Relaxed surfaces of K2N2O5 (Ima2)

Miller indices refer to the conventional cell with roughly a = 16.1 Å, b = 6.2 Å, c = 5.6 Å. A slab's termination, or an adsorbate's site, needn't be the most stable one. Unless it was free, the lattice is the bulk crystal's, which may come from another functional.

A (411) slab (16 K, 16 N and 40 O atoms), relaxed in r2SCAN with the first 28 atoms held:
72
Lattice="8.3298 0 0 3.0523 11.5164 0 0 0 27.1251" pbc="T T F"
N 5.674 7.34 11.535
N 1.825 1.497 11.618
N 5.99 1.497 11.618
O 0.584 1.684 11.563
K 3.01 10.313 11.831
K 7.227 10.28 11.862
O 9.07 8.144 12.27
O 2.162 0.568 12.395
O 6.327 0.695 12.526
O 5.686 7.655 12.747
O 2.052 5.283 13.536
O 5.461 3.669 13.589
O 2.077 3.179 14.065
O 7.325 4.589 14.212
K 4.123 1.21 14.312
K 8.339 1.177 14.344
N 6.077 4.478 14.319
O 4.192 10.115 14.311
N 2.066 4.382 14.413
O 8.357 10.242 14.441
N 5.434 10.054 14.496
N 9.599 10.054 14.496
K 3.618 7.321 14.74
K 7.731 7.354 14.709
O 5.461 5.186 15.148
O 9.936 9.125 15.273
O 5.771 9.253 15.404
O 2.077 4.696 15.625
O 9.571 10.879 7.76
O 5.464 5.372 8.144
O 9.75 5.408 8.17
O 6.142 10.155 8.535
K 7.592 7.119 8.653
O 9.609 8.941 8.747
N 6.195 4.607 8.801
K 3.528 7.231 8.784
N 4.917 10.071 8.753
N 9.491 10.191 8.787
N 2.09 4.689 8.931
K 3.611 1.442 8.998
K 7.794 1.553 9.028
O 1.653 3.517 9.14
O 5.705 3.481 9.108
O 4.388 11.103 9.272
O 9.296 10.757 9.905
O 5.8 8.22 10.65
O 9.004 6.4 10.984
O 5.528 6.141 11.198
O 4.748 1.593 11.442
K 3.469 4.147 11.441
O 2.569 7.382 11.392
K 7.558 4.111 11.462
N 9.654 7.307 11.548
O 6.514 2.159 16.083
O 1.632 0.704 16.545
O 3.469 1.777 16.974
N 2.225 1.671 17.1
O 8.615 7.069 17.135
O 6.52 0.289 17.195
N 6.448 1.545 17.191
K 3.414 9.871 17.224
O 4.336 7.251 17.324
K 7.775 9.749 17.252
K 7.899 4.406 17.382
O 1.585 2.509 17.76
K 3.769 4.462 17.77
N 5.498 7.267 17.827
N 9.48 7.139 18.055
O 6.321 2.186 18.242
O 5.927 6.158 18.204
O 9.934 6.091 18.547
O 9.845 8.266 18.459

A (010) slab (16 K, 16 N and 40 O atoms), relaxed in r2SCAN:
72
Lattice="5.4826 0 0 0 16.0598 0 0 0 27.0634" pbc="T T F"
O 3.524 8.059 7.628
O 3.524 16.031 7.628
O 1.322 12.045 8.429
N 2.776 8.049 8.626
N 2.776 16.041 8.626
K 5.437 1.78 8.925
O 2.953 2.926 8.861
O 2.953 5.104 8.861
K 5.437 6.25 8.925
K 0.019 9.739 8.947
K 0.019 14.351 8.947
N 2.392 12.045 9.081
N 2.424 4.015 9.154
O 2.921 10.957 9.407
O 2.921 13.133 9.407
O 3.385 0.022 9.74
O 3.385 8.008 9.74
O 1.308 4.015 9.759
O 0.659 0.112 10.918
O 0.659 7.918 10.918
O 4.253 4.015 11.404
O 0.181 10.957 11.491
O 0.181 13.133 11.491
K 2.769 1.725 11.936
K 2.769 6.305 11.936
K 2.76 9.741 11.909
N 5.183 12.045 11.881
K 2.76 14.348 11.909
N 5.435 0.023 11.96
N 5.435 8.007 11.96
N 5.231 4.015 12.192
O 0.23 2.927 12.579
O 0.23 5.103 12.579
O 4.203 12.045 12.668
O 0.62 8.131 13.011
O 0.62 15.959 13.011
O 3.361 8.131 14.053
O 3.361 15.959 14.053
O 1.462 12.045 14.395
O 2.971 2.927 14.484
O 2.971 5.103 14.484
N 2.49 4.015 14.871
N 2.694 0.023 15.104
K 0.028 1.725 15.128
K 0.028 6.305 15.128
N 2.694 8.007 15.104
K 0.019 9.741 15.155
N 2.442 12.045 15.182
K 0.019 14.348 15.155
O 2.922 10.957 15.573
O 2.922 13.133 15.573
O 1.511 4.015 15.659
O 3.401 0.112 16.146
O 3.401 7.918 16.146
O 0.643 0.022 17.324
O 4.05 4.015 17.305
O 0.643 8.008 17.324
O 0.18 10.957 17.657
O 0.18 13.133 17.657
N 5.166 4.015 17.909
N 5.133 12.045 17.983
K 2.696 1.78 18.139
K 2.696 6.25 18.139
K 2.76 9.739 18.117
K 2.76 14.351 18.117
O 0.212 2.926 18.202
O 0.212 5.104 18.202
N 0.034 8.049 18.437
N 0.034 16.041 18.437
O 4.063 12.045 18.634
O 0.783 8.059 19.435
O 0.783 16.031 19.435

A (411) slab (16 K, 16 N and 40 O atoms), relaxed in r2SCAN with the first 33 atoms held:
72
Lattice="8.3298 0 0 3.0523 11.5164 0 0 0 26.2827" pbc="T T F"
O 5.686 6.138 11.187
O 2.604 7.548 11.334
O 4.749 1.557 11.433
K 7.731 4.168 11.434
N 9.685 7.437 11.441
K 3.618 4.136 11.466
N 5.674 7.34 11.535
N 1.825 1.497 11.618
N 5.99 1.497 11.618
O 0.584 1.684 11.563
K 3.01 10.313 11.831
K 7.227 10.28 11.862
O 9.07 8.144 12.27
O 2.162 0.568 12.395
O 6.327 0.695 12.526
O 5.686 7.655 12.747
O 2.052 5.283 13.536
O 5.461 3.669 13.589
O 2.077 3.179 14.065
O 7.325 4.589 14.212
K 4.123 1.21 14.312
K 8.339 1.177 14.344
N 6.077 4.478 14.319
O 4.192 10.115 14.311
N 2.066 4.382 14.413
O 8.357 10.242 14.441
N 5.434 10.054 14.496
N 9.599 10.054 14.496
K 3.618 7.321 14.74
K 7.731 7.354 14.709
O 5.461 5.186 15.148
O 9.936 9.125 15.273
O 5.771 9.253 15.404
O 9.315 11.062 7.799
O 9.497 5.203 8.097
O 4.842 9.187 8.084
O 5.244 5.334 8.198
O 9.418 9 8.482
K 3.164 7.114 8.635
K 7.28 7.272 8.578
N 5.254 10.188 8.693
N 9.389 10.229 8.718
N 6.089 4.636 8.785
N 1.909 4.617 8.898
O 6.483 10.34 8.906
K 3.616 1.57 9.001
K 7.749 1.552 9.045
O 4.448 11.071 9.106
O 1.557 3.443 9.244
O 5.684 3.512 9.217
O 9.44 10.634 9.918
O 9.068 6.615 10.73
O 5.658 8.239 10.663
O 2.052 4.705 15.616
O 6.538 2.109 16.125
O 1.755 0.693 16.479
O 3.475 1.914 16.981
N 2.242 1.705 17.062
O 8.528 7.124 17.147
K 3.45 9.91 17.141
O 6.557 0.217 17.2
N 6.492 1.48 17.222
K 7.767 9.707 17.237
K 7.812 4.441 17.398
O 4.283 7.316 17.351
O 1.507 2.477 17.702
K 3.599 4.582 17.842
N 5.428 7.314 17.9
N 9.416 7.246 18.045
O 6.391 2.095 18.287
O 5.838 6.194 18.259
O 9.837 6.176 18.518

A (100) slab (8 K, 8 N and 20 O atoms), relaxed in r2SCAN with the first 12 atoms held:
36
Lattice="5.4826 0 0 0 6.2711 0 0 0 31.6198" pbc="T T F"
K 2.766 3.17 13.526
K 0.025 6.237 13.526
O 0.179 3.654 14.722
O 2.92 5.752 14.722
O 1.523 0.736 15.81
O 4.264 2.4 15.81
N 5.202 3.238 15.81
N 2.461 6.169 15.81
O 0.179 3.654 16.898
O 2.92 5.752 16.898
K 2.766 3.17 18.094
K 0.025 6.237 18.094
O 2.045 5.322 8.267
N 3.183 5.784 8.507
O 3.262 0.76 8.615
K 3.042 3.164 9.434
K 0.172 0.064 9.881
O 0.191 2.941 10.096
N 0.548 3.076 11.298
N 2.829 0.004 11.639
O 0.814 4.213 11.743
O 3.547 5.239 11.674
O 3.46 1.078 11.813
O 0.687 2.069 12.022
O 3.428 1.067 19.598
O 0.718 2.058 19.807
O 0.806 4.168 19.946
O 3.555 5.194 19.877
N 0.088 3.131 19.981
N 3.29 0.06 20.321
O 2.932 0.194 21.524
K 2.913 3.071 21.739
K 0.3 6.243 22.186
O 0.521 2.376 23.005
N 0.441 3.623 23.113
O 4.786 4.085 23.352

A (110) slab (8 K, 8 N and 20 O atoms), relaxed in r2SCAN with the first 13 atoms held:
36
Lattice="5.4826 0 0 2.7413 8.6204 0 0 0 27.5249" pbc="T T F"
O 3.396 1.815 12.017
O 7.006 6.289 12.185
K 5.507 3.881 12.298
N 2.709 2.281 12.96
K 5.507 0.681 13.622
O 4.264 6.894 13.735
O 3.396 2.747 13.903
N 5.202 7.199 14.516
O 5.661 8.363 14.508
O 6.138 3.125 14.871
K 2.766 5.046 15.283
O 5.661 6.337 15.299
N 5.45 3.422 15.881
O 4.784 4.953 8.025
O 6.958 4.923 8.077
N 5.872 5.491 8.306
K 3.126 7.153 8.376
O 5.877 6.655 8.818
O 1.352 0.995 9.024
N 5.759 1.604 9.268
K 3.159 3.122 9.411
O 5.878 2.633 9.979
O 3.217 5.578 10.998
O 2.689 7.692 11.025
K 5.322 8.093 11.219
N 2.479 6.503 11.416
O 5.397 0.675 16.316
O 3.079 7.214 16.761
K 2.803 1.902 16.85
O 6.123 3.747 16.871
N 7.84 8.221 16.914
O 6.83 8.187 17.642
O 3.39 4.269 18.032
K 5.519 5.892 18.522
N 2.553 4.795 18.828
O 3.001 5.635 19.624
